Relaxed crystal structures

AlNb2N3 (R-3m), relaxed in r2SCAN:
{"group": "R-3m", "cell": {"a": 2.936, "c": 23.789}, "sites": [["Al", "3a", 0, 0, 0], ["Nb", "6c", 0, 0, 0.2257], ["N", "6c", 0, 0, 0.3806], ["N", "3b", 0, 0, 0.5]]}

ScAlNb2N4 (P-3m1), relaxed in r2SCAN:
{"group": "P-3m1", "cell": {"a": 2.994, "c": 10.435}, "sites": [["Al", "1a", 0, 0, 0], ["Sc", "1b", 0, 0, 0.5], ["Nb", "2d", "1/3", "2/3", 0.7553], ["N", "2d", "1/3", "2/3", 0.1072], ["N", "2d", "1/3", "2/3", 0.3727]]}

MgAlNbWN4 (P3m1), relaxed in r2SCAN:
{"group": "P3m1", "cell": {"a": 2.921, "c": 10.474}, "sites": [["Al", "1a", 0, 0, 0], ["Mg", "1a", 0, 0, 0.4829], ["Nb", "1c", "2/3", "1/3", 0.2378], ["W", "1b", "1/3", "2/3", 0.745], ["N", "1b", "1/3", "2/3", 0.0911], ["N", "1b", "1/3", "2/3", 0.3659], ["N", "1c", "2/3", "1/3", 0.6239], ["N", "1c", "2/3", "1/3", 0.8736]]}

TcAlC2 (P63/mmc), relaxed in r2SCAN:
{"group": "P6_3/mmc", "cell": {"a": 2.879, "c": 10.434}, "sites": [["Al", "2a", 0, 0, 0], ["Tc", "2d", "1/3", "2/3", 0.75], ["C", "4f", "1/3", "2/3", 0.1239]]}

Al2W3N6 (Cm), relaxed in r2SCAN:
{"group": "Cm", "cell": {"a": 4.928, "b": 8.542, "c": 5.364, "beta": 108.07}, "sites": [["W", "2a", 0.6667, 0, 0], ["W", "4b", 0.6803, 0.3358, 0.0219], ["Al", "4b", 0.503, 0.3341, 0.5061], ["N", "2a", 0.0758, 0, 0.274], ["N", "4b", 0.1042, 0.3272, 0.275], ["N", "2a", 0.9331, 0, 0.7567], ["N", "4b", 0.9166, 0.3257, 0.7569]]}

MoAlCN (P63mc), relaxed in r2SCAN:
{"group": "P6_3mc", "cell": {"a": 2.898, "c": 10.272}, "sites": [["Al", "2a", 0, 0, 0], ["Mo", "2b", "1/3", "2/3", 0.7522], ["N", "2b", "1/3", "2/3", 0.1179], ["C", "2b", "1/3", "2/3", 0.3821]]}
